Relaxed crystal structures

YbAuBi (F-43m), relaxed in r2SCAN+rVV10:
{"group": "F-43m", "cell": {"a": 6.829}, "sites": [["Yb", "4a", 0, 0, 0], ["Bi", "4b", 0.5, 0.5, 0.5], ["Au", "4c", 0.25, 0.25, 0.25]]}

LaYbBiTe (F-43m), relaxed in r2SCAN+rVV10:
{"group": "F-43m", "cell": {"a": 12.87}, "sites": [["La", "16e", 0.1229, 0.1229, 0.1229], ["Te", "16e", 0.3793, 0.3793, 0.3793], ["Yb", "16e", 0.6257, 0.6257, 0.6257], ["Bi", "16e", 0.8719, 0.8719, 0.8719]]}

YbGeTe2 (Fd-3m), relaxed in r2SCAN+rVV10:
{"group": "Fd-3m", "origin": 2, "cell": {"a": 12.275}, "sites": [["Yb", "16c", 0, 0, 0], ["Ge", "16d", 0.5, 0.5, 0.5], ["Te", "32e", 0.2537, 0.2537, 0.2537]]}

Yb3Cu2Te4 (F-43m), relaxed in r2SCAN+rVV10:
{"group": "F-43m", "cell": {"a": 12.456}, "sites": [["Yb", "24g", -0.0001, 0.25, 0.25], ["Cu", "16e", 0.0725, 0.0725, 0.0725], ["Te", "24f", 0.2558, 0, 0], ["Te", "4c", 0.25, 0.25, 0.25], ["Te", "4d", 0.75, 0.75, 0.75]]}

Yb3Ag2Te4 (F-43m), relaxed in r2SCAN+rVV10:
{"group": "F-43m", "cell": {"a": 12.668}, "sites": [["Yb", "24g", -0.0019, 0.25, 0.25], ["Ag", "16e", 0.0813, 0.0813, 0.0813], ["Te", "24f", 0.2701, 0, 0], ["Te", "4c", 0.25, 0.25, 0.25], ["Te", "4d", 0.75, 0.75, 0.75]]}

Yb3Au2Te4 (F-43m), relaxed in r2SCAN+rVV10:
{"group": "F-43m", "cell": {"a": 12.604}, "sites": [["Yb", "24g", 0.0001, 0.25, 0.25], ["Au", "16e", 0.0852, 0.0852, 0.0852], ["Te", "24f", 0.2719, 0, 0], ["Te", "4c", 0.25, 0.25, 0.25], ["Te", "4d", 0.75, 0.75, 0.75]]}

YbTe (Fm-3m), no spin, relaxed in r2SCAN+rVV10:
{"group": "Fm-3m", "cell": {"a": 6.226}, "sites": [["Yb", "4a", 0, 0, 0], ["Te", "4b", 0.5, 0.5, 0.5]]}
